Relaxed structures: P63/mmc NbSe2(0001) on C2/m In2Ge2O7(110)

10 cells of NbSe2(0001) on 4 of In2Ge2O7(110), with [1-210] along [1-12]; the film is strained by +4.3% and −0.1% in the plane and −1.3% along its normal. The learned potential PET-MAD placed the film on the substrate, for up to three pairs of terminations. DFT then relaxed up to 6 Å on each side of the interface, with the rest of the substrate held and the rest of the film rigid, and the same atoms of each slab alone.

The interface (32 Ge, 32 In, 20 Nb, 112 O and 40 Se atoms), relaxed in r2SCAN+rVV10:
236
Lattice="4.2245 5.485 0 -11.305 10.9699 0 0 0 46.08" pbc="T T F"
O -0.174 2.613 6.946
O -5.826 8.098 6.946
O -0.888 8.098 6.946
O -6.54 13.583 6.946
O -2.683 5.627 7.205
O 2.256 5.627 7.205
O -8.335 11.112 7.205
O -3.397 11.112 7.205
In -3.681 3.894 7.727
In 1.258 3.894 7.727
In -9.333 9.379 7.727
In -4.395 9.379 7.727
Ge -1.144 1.515 7.927
Ge -6.797 7 7.927
Ge -1.858 7 7.927
Ge -7.511 12.485 7.927
O -2.313 2.593 8.752
O -7.965 8.078 8.752
O -3.027 8.078 8.752
O -8.679 13.563 8.752
O -0.031 0.961 9.162
O -5.684 6.446 9.162
O -0.745 6.446 9.162
O -6.398 11.931 9.162
O 0.613 4.074 9.699
O -5.039 9.559 9.699
O -0.101 9.559 9.699
O -5.753 15.044 9.699
Ge -5.248 5.358 10.45
Ge -0.31 5.358 10.45
Ge -10.901 10.843 10.45
Ge -5.962 10.843 10.45
In -2.872 2.867 10.822
In 2.067 2.867 10.822
In -8.524 8.352 10.822
In -3.586 8.352 10.822
O -1.715 4.682 11.25
O 3.224 4.682 11.25
O -7.367 10.167 11.25
O -2.429 10.167 11.25
O -4.311 6.454 11.45
O 0.627 6.454 11.45
O -9.963 11.939 11.45
O -5.025 11.939 11.45
O -1.435 2.071 12.334
O 0.866 3.906 12.318
O -7.088 7.556 12.334
O -2.149 7.556 12.334
O -4.786 9.391 12.318
O 0.152 9.391 12.318
O -7.802 13.041 12.334
O -5.5 14.876 12.318
In -2.856 5.627 12.86
In 2.082 5.627 12.86
In -8.509 11.112 12.86
In -3.57 11.112 12.86
Ge -0.464 3.225 13.236
Ge -6.116 8.71 13.236
Ge -1.178 8.71 13.236
Ge -6.83 14.195 13.236
O -1.435 4.422 14.079
O -7.088 9.907 14.079
O -2.149 9.907 14.079
O -7.802 15.392 14.079
O 0.327 2.309 14.469
O -5.325 7.794 14.469
O -0.387 7.794 14.469
O -6.039 13.279 14.469
O -3.563 5.682 14.86
O 1.376 5.682 14.86
O -9.215 11.167 14.86
O -4.277 11.167 14.86
Ge -4.534 6.879 15.703
Ge 0.404 6.879 15.703
Ge -10.187 12.364 15.703
Ge -5.248 12.364 15.703
In -2.142 4.477 16.078
In 2.796 4.477 16.078
In -7.795 9.962 16.078
In -2.856 9.962 16.078
O -0.212 0.713 16.62
O -5.865 6.198 16.62
O -0.926 6.198 16.62
O -3.563 8.032 16.605
O 1.376 8.032 16.605
O -6.579 11.683 16.62
O -9.215 13.517 16.605
O -4.277 13.517 16.605
O -0.721 3.659 17.584
O -3.358 5.494 17.569
O 1.58 5.494 17.569
O -6.374 9.144 17.584
O -1.435 9.144 17.584
O -9.011 10.979 17.569
O -4.072 10.979 17.569
O -7.088 14.629 17.584
In -1.428 1.73 18.11
In -7.08 7.215 18.11
In -2.142 7.215 18.11
In -7.795 12.7 18.11
Ge -4.688 4.813 18.486
Ge 0.25 4.813 18.486
Ge -10.341 10.298 18.486
Ge -5.402 10.298 18.486
O -0.007 0.525 19.329
O -5.66 6.01 19.329
O -0.721 6.01 19.329
O -6.374 11.495 19.329
O -3.897 3.897 19.719
O 1.041 3.897 19.719
O -9.55 9.382 19.719
O -4.611 9.382 19.719
O -2.849 7.269 20.11
O 2.09 7.269 20.11
O -8.501 12.754 20.11
O -3.563 12.754 20.11
Ge 1.832 2.982 20.953
Ge -3.82 8.467 20.953
Ge 1.118 8.467 20.953
Ge -4.534 13.952 20.953
In -1.428 6.065 21.328
In 3.51 6.065 21.328
In -7.08 11.55 21.328
In -2.142 11.55 21.328
O 0.502 2.301 21.87
O -2.135 4.135 21.855
O 2.804 4.135 21.855
O -5.151 7.786 21.87
O -0.212 7.786 21.87
O -7.787 9.62 21.855
O -2.849 9.62 21.855
O -5.864 13.271 21.87
O -4.919 5.239 22.744
O 0.018 5.242 22.695
O -10.547 10.712 22.742
O -5.624 10.745 22.692
O -2.578 7.025 22.945
O 2.367 7.011 22.936
O -8.221 12.5 22.945
O -3.279 12.528 22.897
In -6.31 8.838 23.331
In -0.69 3.352 23.359
In -1.401 8.823 23.386
In -7.044 14.297 23.356
Ge -3.982 6.337 23.744
Ge 0.959 6.319 23.713
Ge -9.637 11.836 23.733
Ge -4.667 11.823 23.694
O 0.691 2.1 24.493
O -4.928 7.58 24.533
O 0.043 7.568 24.532
O -5.548 13.099 24.51
O -4.151 10.598 24.817
O 1.393 5.085 24.874
O -3.512 5.193 24.971
O -9.213 10.833 25.099
O -6.878 9.182 25.346
O -1.258 3.59 25.425
O -7.574 14.556 25.418
O -1.928 9.106 25.483
Ge 2.441 4.563 26.165
Ge -2.395 4.709 26.221
Ge -3.166 10.184 26.195
Ge -7.972 10.292 26.202
In -0.009 2.18 26.456
In -0.56 7.822 26.521
In -5.641 7.86 26.484
In -6.125 13.399 26.491
O 3.16 5.96 26.944
O -1.578 6.078 26.944
O -7.058 11.601 26.914
O -2.474 11.624 26.925
O 1.502 3.426 27.123
O -3.355 3.644 27.243
O -8.88 9.177 27.224
O -4.201 9.166 27.191
Se -6.777 8.546 29.628
Se -4.702 11.293 29.604
Se -5.367 5.23 29.657
Se -3.23 7.988 29.732
Se -8.29 11.878 29.672
Se -6.201 14.595 29.703
Se -0.474 1.522 29.756
Se 1.661 4.224 29.787
Se -1.856 4.709 29.776
Se 0.202 7.482 29.764
Nb -5.168 7.218 31.304
Nb -3.051 10.087 31.307
Nb -6.609 10.638 31.256
Nb -10.121 11.161 31.339
Nb -4.501 13.272 31.265
Nb -0.189 3.515 31.443
Nb -3.767 4.071 31.395
Nb 1.845 6.18 31.403
Nb -1.671 6.693 31.424
Nb -8.056 13.835 31.391
Se -6.823 8.578 32.859
Se -4.732 11.313 32.927
Se -6.105 14.589 32.936
Se -0.452 1.441 33.002
Se -5.441 5.292 33.005
Se 0.218 7.502 33.014
Se -3.327 8.062 32.962
Se -8.231 11.816 32.992
Se 1.694 4.194 33.085
Se -1.886 4.718 33.077
Se 1.438 2.156 35.995
Se -2.09 2.705 35.995
Se 3.55 4.899 35.995
Se 0.022 5.447 35.995
Se -3.507 5.996 35.995
Se -1.394 8.738 35.995
Se -4.923 9.287 35.995
Se -8.451 9.835 35.995
Se -2.811 12.029 35.995
Se -6.339 12.578 35.995
Nb -0.194 3.426 37.612
Nb -3.722 3.974 37.612
Nb 1.918 6.168 37.612
Nb -1.61 6.717 37.612
Nb -5.138 7.265 37.612
Nb -3.026 10.008 37.612
Nb -6.554 10.556 37.612
Nb -10.083 11.105 37.612
Nb -4.442 13.299 37.612
Nb -7.971 13.847 37.612
Se 1.436 2.153 39.252
Se -2.092 2.701 39.252
Se 3.548 4.895 39.252
Se 0.02 5.444 39.252
Se -3.509 5.992 39.252
Se -1.396 8.735 39.252
Se -4.925 9.283 39.252
Se -8.453 9.832 39.252
Se -2.812 12.026 39.252
Se -6.341 12.574 39.252

The strained slab of P63/mmc NbSe2(0001) alone (20 Nb and 40 Se atoms), relaxed in r2SCAN+rVV10:
60
Lattice="4.2245 5.485 0 -11.305 10.9699 0 0 0 23.04" pbc="T T F"
Se -0.47 1.449 6.745
Se 1.639 4.19 6.745
Se -1.888 4.74 6.743
Se -5.417 5.288 6.749
Se 0.226 7.481 6.747
Se -3.302 8.029 6.744
Se -6.832 8.578 6.743
Se -4.72 11.322 6.745
Se -6.135 14.611 6.741
Se -8.248 11.87 6.75
Nb -0.253 3.469 8.398
Nb -3.775 4.015 8.398
Nb 1.866 6.207 8.398
Nb -1.666 6.756 8.398
Nb -5.192 7.312 8.398
Nb -3.087 10.045 8.398
Nb -6.607 10.592 8.398
Nb -10.144 11.139 8.398
Nb -4.498 13.343 8.398
Nb -8.022 13.896 8.398
Se -0.478 1.456 10.032
Se 1.632 4.197 10.033
Se -1.896 4.747 10.035
Se -5.425 5.295 10.029
Se 0.218 7.488 10.031
Se -3.31 8.036 10.034
Se -6.84 8.585 10.035
Se -4.727 11.33 10.033
Se -8.256 11.878 10.028
Se -6.142 14.617 10.036
Se 1.441 2.157 12.983
Se -2.087 2.706 12.983
Se 3.553 4.9 12.983
Se 0.025 5.448 12.983
Se -3.504 5.997 12.983
Se -1.391 8.739 12.983
Se -4.92 9.288 12.983
Se -8.448 9.836 12.983
Se -2.807 12.03 12.983
Se -6.336 12.579 12.983
Nb -0.191 3.427 14.6
Nb -3.719 3.975 14.6
Nb 1.921 6.169 14.6
Nb -1.607 6.718 14.6
Nb -5.135 7.266 14.6
Nb -3.023 10.009 14.6
Nb -6.551 10.557 14.6
Nb -10.08 11.106 14.6
Nb -4.439 13.3 14.6
Nb -7.967 13.848 14.6
Se 1.439 2.154 16.24
Se -2.089 2.702 16.24
Se 3.551 4.896 16.24
Se 0.023 5.445 16.24
Se -3.506 5.993 16.24
Se -1.393 8.736 16.24
Se -4.922 9.284 16.24
Se -8.45 9.833 16.24
Se -2.809 12.027 16.24
Se -6.338 12.575 16.24
